Relaxed structures from a DFT study of (2,4-dimethylpentadienyl)(ethylcyclopentadienyl)ruthenium adsorbed on Si(100)-(2×1), with one OH and one H on each dimer, and every OH on the same side of the row

They can include metastable forms and reference structures, such as a clean host or a free molecule. Learned potentials proposed many of the starting structures, and made any amorphous part.

A slab (C14H44O4RuSi56), relaxed in r2SCAN+rVV10 with the first 32 atoms held:
119
Lattice="10.8715 0 0 0 10.8715 0 0 0 35" pbc="T T F"
H 0.806 0.806 5.006
H 6.239 0.804 5
H 1.912 1.912 5.006
H 7.35 1.914 5
H 3.524 3.524 5.006
H 8.957 3.522 5
H 4.63 4.63 5.006
H 10.068 4.632 5
H 0.804 6.239 5
H 6.242 6.242 5.006
H 7.348 7.348 5.006
H 1.914 7.35 5
H 3.522 8.957 5
H 8.959 8.959 5.006
H 4.632 10.068 5
H 10.066 10.066 5.006
Si 0 0 5.928
Si 5.436 0 5.928
Si 2.718 2.718 5.928
Si 8.154 2.718 5.928
Si 0 5.436 5.928
Si 5.436 5.436 5.928
Si 2.718 8.154 5.928
Si 8.154 8.154 5.928
Si 4.077 1.359 7.287
Si 9.513 1.359 7.287
Si 1.359 4.077 7.287
Si 6.795 4.077 7.287
Si 4.077 6.795 7.287
Si 9.513 6.795 7.287
Si 1.359 9.513 7.287
Si 6.795 9.513 7.287
Si 8.134 0.023 8.645
Si 5.465 2.706 8.644
Si 10.846 2.738 8.643
Si 8.164 5.41 8.644
Si 2.699 5.46 8.645
Si 0.033 8.138 8.644
Si 5.41 8.175 8.646
Si 2.735 10.837 8.64
Si 1.346 1.337 9.912
Si 4.092 4.094 9.927
Si 6.775 6.781 9.929
Si 9.528 9.523 9.921
Si 6.801 1.367 10.078
Si 9.501 4.073 10.075
Si 1.373 6.806 10.083
Si 4.066 9.502 10.084
Si 2.753 2.671 11.184
Si 8.19 8.118 11.198
Si 10.866 0.008 11.281
Si 5.414 5.457 11.303
Si 0.005 5.433 11.443
Si 5.435 -0.001 11.451
Si 8.154 2.717 11.496
Si 2.729 8.147 11.52
Si 1.448 3.969 12.598
Si 6.882 9.418 12.623
Si 4.013 1.414 12.72
Si 6.72 4.143 12.746
Si 9.458 6.845 12.718
Si 9.579 1.309 12.791
Si 1.292 9.584 12.754
Si 4.134 6.741 12.853
Si 0.541 2.266 13.948
Si 4.917 3.213 13.943
Si 3.138 4.874 13.943
Si 7.67 5.929 13.944
Si 10.351 8.654 13.933
Si 8.613 10.333 13.911
Si 2.217 0.515 13.95
Si 6.014 7.69 13.963
H 5.286 2.813 15.336
H 8.049 5.58 15.348
H 2.598 0.166 15.354
O 2.337 5.019 15.383
H 10.654 8.301 15.354
O 7.949 10.576 15.435
O 0.206 2.831 15.474
O 5.798 8.281 15.508
H 0.756 3.596 15.708
H 6.375 9.035 15.696
H 3.522 8.138 15.965
H 8.488 0.18 16.073
H 2.669 5.556 16.145
H 1.777 7.652 16.12
H 5.048 5.102 16.507
C 2.703 7.882 16.63
H 3.017 3.229 16.992
H 0.669 6.471 16.959
C 4.819 5.297 17.546
H 4.582 9.543 17.504
H 3.252 10.654 17.8
H 4.239 2.405 17.929
C 1.009 6.089 17.912
H 5.936 7.192 17.938
C 2.705 8.585 17.87
C 3.428 3.142 18.001
H 0.618 5.098 18.129
C 3.689 9.699 18.109
C 5.308 6.4 18.316
Ru 3.123 6.509 18.268
C 4.037 4.455 18.393
H 1.91 1.713 18.577
C 2.363 2.628 18.96
C 1.154 6.942 19.045
C 1.888 8.164 18.964
H 1.568 3.364 19.091
H 3.976 9.78 19.159
C 4.817 6.246 19.646
C 4.03 5.053 19.691
H 2.784 2.407 19.943
H 2.035 8.696 19.901
C 0.654 6.509 20.397
H 0.67 5.422 20.479
H 10.487 6.828 20.53
H 5.013 6.906 20.477
H 3.523 4.663 20.56
H 1.246 6.931 21.21

A slab (C14H44O4RuSi56), relaxed in r2SCAN+rVV10 with the first 32 atoms held:
119
Lattice="10.8715 0 0 0 10.8715 0 0 0 35" pbc="T T F"
H 0.806 0.806 5.006
H 6.239 0.804 5
H 1.912 1.912 5.006
H 7.35 1.914 5
H 3.524 3.524 5.006
H 8.957 3.522 5
H 4.63 4.63 5.006
H 10.068 4.632 5
H 0.804 6.239 5
H 6.242 6.242 5.006
H 7.348 7.348 5.006
H 1.914 7.35 5
H 3.522 8.957 5
H 8.959 8.959 5.006
H 4.632 10.068 5
H 10.066 10.066 5.006
Si 0 0 5.928
Si 5.436 0 5.928
Si 2.718 2.718 5.928
Si 8.154 2.718 5.928
Si 0 5.436 5.928
Si 5.436 5.436 5.928
Si 2.718 8.154 5.928
Si 8.154 8.154 5.928
Si 4.077 1.359 7.287
Si 9.513 1.359 7.287
Si 1.359 4.077 7.287
Si 6.795 4.077 7.287
Si 4.077 6.795 7.287
Si 9.513 6.795 7.287
Si 1.359 9.513 7.287
Si 6.795 9.513 7.287
Si 8.132 0.026 8.644
Si 5.463 2.707 8.644
Si 10.845 2.74 8.644
Si 8.165 5.41 8.645
Si 2.697 5.461 8.646
Si 0.032 8.137 8.642
Si 5.412 8.173 8.645
Si 2.734 10.84 8.642
Si 1.346 1.345 9.914
Si 4.089 4.093 9.928
Si 6.776 6.78 9.93
Si 9.527 9.524 9.916
Si 6.802 1.373 10.077
Si 9.504 4.074 10.08
Si 1.367 6.803 10.082
Si 4.067 9.501 10.081
Si 2.747 2.682 11.194
Si 8.192 8.119 11.196
Si 10.862 0.01 11.273
Si 5.415 5.451 11.301
Si 5.436 0.002 11.443
Si 8.154 2.723 11.502
Si 0.003 5.434 11.456
Si 2.725 8.143 11.51
Si 1.448 3.978 12.627
Si 6.885 9.425 12.613
Si 4.016 1.415 12.712
Si 9.452 6.851 12.725
Si 1.29 9.584 12.737
Si 9.577 1.305 12.79
Si 6.722 4.151 12.758
Si 4.124 6.729 12.839
Si 2.221 0.509 13.935
Si 0.539 2.255 13.95
Si 4.926 3.2 13.946
Si 5.978 7.714 13.94
Si 10.361 8.656 13.934
Si 8.614 10.329 13.915
Si 3.156 4.863 13.972
Si 7.652 5.955 13.955
H 2.602 0.144 15.335
H 5.287 2.773 15.332
H 10.7 8.305 15.347
O 2.404 5.022 15.438
H 8.035 5.611 15.359
O 7.941 10.576 15.433
O 0.188 2.795 15.48
O 5.675 8.35 15.455
H 6.259 9.095 15.657
H 0.775 3.512 15.762
H 8.472 0.188 16.072
H 2.88 5.351 16.237
H 3.108 8.217 16.241
H 5.382 6.07 16.378
H 4.82 4.425 16.896
H 0.971 6.692 16.871
C 4.985 5.455 17.182
C 2.734 8.021 17.236
H 3.349 0.299 17.602
C 1.619 7.197 17.571
H 5.107 9.376 17.701
H 3.445 3.577 17.77
H 6.626 7.462 17.804
Ru 3.408 6.275 18.436
C 3.31 8.533 18.437
C 3.899 0.095 18.523
C 2.954 4.158 18.54
C 5.51 5.767 18.475
C 4.421 9.526 18.536
H 4.721 0.81 18.59
H 7.599 6.21 18.566
C 6.643 6.742 18.622
H 1.917 3.865 18.694
C 1.506 7.185 18.999
H 3.223 0.275 19.361
C 2.548 8.005 19.525
H 4.989 9.348 19.454
H 0.752 6.664 19.57
H 6.607 7.279 19.572
C 3.644 4.565 19.722
C 4.898 5.247 19.654
H 5.294 5.612 20.598
H 2.728 8.214 20.57
H 1.91 4.46 20.979
C 2.996 4.424 21.072
H 3.252 3.454 21.51
H 3.313 5.204 21.766

A slab (C14H44O4RuSi56), relaxed in r2SCAN+rVV10 with the first 32 atoms held:
119
Lattice="10.8715 0 0 0 10.8715 0 0 0 35" pbc="T T F"
H 0.806 0.806 5.006
H 6.239 0.804 5
H 1.912 1.912 5.006
H 7.35 1.914 5
H 3.524 3.524 5.006
H 8.957 3.522 5
H 4.63 4.63 5.006
H 10.068 4.632 5
H 0.804 6.239 5
H 6.242 6.242 5.006
H 7.348 7.348 5.006
H 1.914 7.35 5
H 3.522 8.957 5
H 8.959 8.959 5.006
H 4.632 10.068 5
H 10.066 10.066 5.006
Si 0 0 5.928
Si 5.436 0 5.928
Si 2.718 2.718 5.928
Si 8.154 2.718 5.928
Si 0 5.436 5.928
Si 5.436 5.436 5.928
Si 2.718 8.154 5.928
Si 8.154 8.154 5.928
Si 4.077 1.359 7.287
Si 9.513 1.359 7.287
Si 1.359 4.077 7.287
Si 6.795 4.077 7.287
Si 4.077 6.795 7.287
Si 9.513 6.795 7.287
Si 1.359 9.513 7.287
Si 6.795 9.513 7.287
Si 8.133 0.026 8.644
Si 5.465 2.704 8.643
Si 10.847 2.739 8.644
Si 8.168 5.408 8.644
Si 2.698 5.461 8.644
Si 0.029 8.14 8.643
Si 5.411 8.174 8.644
Si 2.732 10.842 8.643
Si 1.345 1.345 9.921
Si 4.089 4.089 9.922
Si 6.78 6.782 9.924
Si 9.529 9.529 9.921
Si 6.803 1.37 10.08
Si 9.505 4.071 10.08
Si 1.367 6.804 10.079
Si 4.067 9.504 10.08
Si 2.749 2.684 11.197
Si 8.188 8.124 11.194
Si 10.86 0.015 11.286
Si 5.422 5.445 11.286
Si 5.436 -0.001 11.447
Si 8.162 2.714 11.505
Si 0.007 5.434 11.451
Si 2.722 8.148 11.506
Si 1.448 3.979 12.63
Si 6.896 9.436 12.622
Si 4.016 1.414 12.716
Si 6.727 4.146 12.747
Si 9.461 6.859 12.712
Si 1.29 9.586 12.748
Si 9.576 1.304 12.813
Si 4.13 6.727 12.814
Si 2.22 0.515 13.946
Si 4.932 3.203 13.94
Si 7.668 5.948 13.933
Si 5.993 7.705 13.916
Si 10.353 8.66 13.936
Si 0.54 2.264 13.963
Si 3.169 4.867 13.956
Si 8.611 10.342 13.954
H 2.61 0.16 15.345
H 5.286 2.803 15.337
H 8.055 5.602 15.336
H 10.69 8.283 15.342
O 2.459 5.051 15.449
O 5.759 8.404 15.421
O 0.221 2.836 15.486
O 8.047 10.668 15.481
H 3.001 8.092 15.573
H 0.817 3.555 15.743
H 7.309 10.101 15.738
H 5.257 7.894 16.074
H 2.97 5.451 16.185
H 5.676 5.898 16.196
C 2.827 8.163 16.638
H 1.038 6.864 16.912
H 4.903 4.526 17.052
C 5.189 5.568 17.112
C 1.777 7.519 17.344
H 7.099 7.468 17.328
H 4.422 9.573 17.314
C 3.587 8.938 17.567
H 3.499 4.003 18.061
Ru 3.678 6.774 18.162
C 5.755 6.1 18.31
C 7.006 6.934 18.273
H 7.877 6.276 18.354
C 3.073 4.763 18.7
C 1.891 7.894 18.718
H 2.018 4.599 18.908
C 3.006 8.779 18.864
H 7.048 7.656 19.09
H 5.231 10.42 19.429
H 1.231 7.584 19.516
C 5.113 5.902 19.567
C 3.813 5.349 19.771
C 3.385 9.502 20.118
H 2.824 10.444 20.146
H 5.448 8.872 20.244
C 4.872 9.799 20.251
H 5.558 6.408 20.419
H 2.098 5.623 21.034
H 3.038 8.919 20.976
C 3.181 5.539 21.124
H 5.081 10.329 21.181
H 3.561 6.424 21.636
H 3.386 4.668 21.754

A slab (C14H44O4RuSi56), relaxed in r2SCAN+rVV10 with the first 32 atoms held:
119
Lattice="10.8715 0 0 0 10.8715 0 0 0 35" pbc="T T F"
H 0.806 0.806 5.006
H 6.239 0.804 5
H 1.912 1.912 5.006
H 7.35 1.914 5
H 3.524 3.524 5.006
H 8.957 3.522 5
H 4.63 4.63 5.006
H 10.068 4.632 5
H 0.804 6.239 5
H 6.242 6.242 5.006
H 7.348 7.348 5.006
H 1.914 7.35 5
H 3.522 8.957 5
H 8.959 8.959 5.006
H 4.632 10.068 5
H 10.066 10.066 5.006
Si 0 0 5.928
Si 5.436 0 5.928
Si 2.718 2.718 5.928
Si 8.154 2.718 5.928
Si 0 5.436 5.928
Si 5.436 5.436 5.928
Si 2.718 8.154 5.928
Si 8.154 8.154 5.928
Si 4.077 1.359 7.287
Si 9.513 1.359 7.287
Si 1.359 4.077 7.287
Si 6.795 4.077 7.287
Si 4.077 6.795 7.287
Si 9.513 6.795 7.287
Si 1.359 9.513 7.287
Si 6.795 9.513 7.287
Si 8.128 0.021 8.645
Si 5.452 2.687 8.641
Si 10.85 2.744 8.644
Si 8.18 5.426 8.644
Si 2.692 5.458 8.643
Si 0.011 8.128 8.645
Si 5.415 8.179 8.646
Si 2.749 10.855 8.642
Si 1.374 1.371 9.916
Si 4.066 4.064 9.914
Si 6.807 6.811 9.929
Si 9.492 9.498 9.929
Si 6.784 1.349 10.082
Si 9.518 4.091 10.077
Si 1.35 6.793 10.078
Si 4.085 9.522 10.083
Si 5.466 5.399 11.196
Si 0.037 10.838 11.193
Si 2.711 2.729 11.273
Si 8.132 8.17 11.302
Si 8.151 2.722 11.444
Si 0 5.442 11.499
Si 2.721 8.152 11.454
Si 5.442 10.863 11.513
Si 9.599 1.271 12.61
Si 4.165 6.694 12.626
Si 4.009 1.434 12.742
Si 6.733 4.134 12.719
Si 1.298 9.57 12.72
Si 1.423 4.026 12.785
Si 9.441 6.869 12.756
Si 6.841 9.447 12.843
Si 2.2 0.508 13.926
Si 0.456 2.181 13.907
Si 4.938 3.23 13.947
Si 3.254 4.973 13.949
Si 7.646 5.923 13.948
Si 8.7 10.431 13.941
Si 5.872 7.576 13.973
Si 10.373 8.673 13.951
H 2.521 0.162 15.343
H 5.318 2.871 15.348
H 8.005 5.514 15.341
O 10.662 2.43 15.428
O 5.121 7.717 15.443
H 10.757 8.328 15.355
O 8.411 0.192 15.458
O 2.896 5.519 15.477
H 8.992 0.941 15.657
H 5.585 10.583 15.681
H 3.489 6.232 15.76
H 0.322 2.924 16.059
H 5.585 8.102 16.224
H 8.177 8.719 16.416
C 5.354 10.688 16.731
H 3.476 9.504 16.953
H 7.503 7.181 17.107
C 7.702 8.233 17.265
C 4.237 10.121 17.405
H 7.038 1.077 17.47
C 6.128 0.538 17.685
H 9.355 10.268 17.72
H 6.033 6.516 17.989
Ru 6.079 9.278 18.28
C 8.142 8.71 18.537
C 5.518 7.209 18.639
C 9.29 9.677 18.634
H 10.231 9.127 18.737
H 4.462 6.976 18.758
C 4.319 10.499 18.782
C 5.494 0.427 18.962
H 5.635 3.147 19.433
H 9.192 10.348 19.489
H 3.61 10.238 19.554
C 7.429 8.382 19.73
C 6.145 7.756 19.8
C 5.903 1.136 20.213
H 6.994 1.195 20.256
H 4.216 2.505 20.259
C 5.307 2.545 20.283
H 7.773 8.866 20.641
H 4.327 7.881 20.931
H 5.583 0.554 21.082
C 5.402 7.825 21.107
H 5.611 3.054 21.199
H 5.588 6.919 21.692
H 5.703 8.685 21.707

The free adsorbate (C14H20Ru), relaxed in r2SCAN+rVV10:
35
C14H20Ru
Ru 0.285 0.365 -0.303
C 1.858 -0.916 -1.112
C 1.132 -1.704 -0.169
C 0.426 -2.988 -0.481
C -0.516 -3.469 0.613
C 1.266 -1.083 1.108
C 2.076 0.082 0.964
C 2.448 0.189 -0.41
H 1.97 -1.141 -2.161
H -0.116 -2.872 -1.422
H 1.187 -3.757 -0.662
H -1.277 -2.718 0.832
H 0.023 -3.678 1.538
H -1.024 -4.386 0.312
H 0.823 -1.433 2.028
H 2.371 0.752 1.757
H 3.079 0.95 -0.843
C -1.78 -0.1 -0.772
C -1.728 0.72 0.397
C -2.296 0.235 1.704
C -1.023 1.961 0.402
C -0.161 2.441 -0.629
C 0.773 3.573 -0.296
C -0.084 1.776 -1.891
H -2.141 -1.112 -0.603
H -2.084 0.299 -1.729
H -2.271 -0.854 1.753
H -3.344 0.538 1.792
H -1.754 0.634 2.562
H -0.947 2.464 1.363
H 1 3.619 0.77
H 0.329 4.528 -0.592
H 1.709 3.468 -0.847
H -0.972 1.548 -2.464
H 0.76 2.069 -2.51
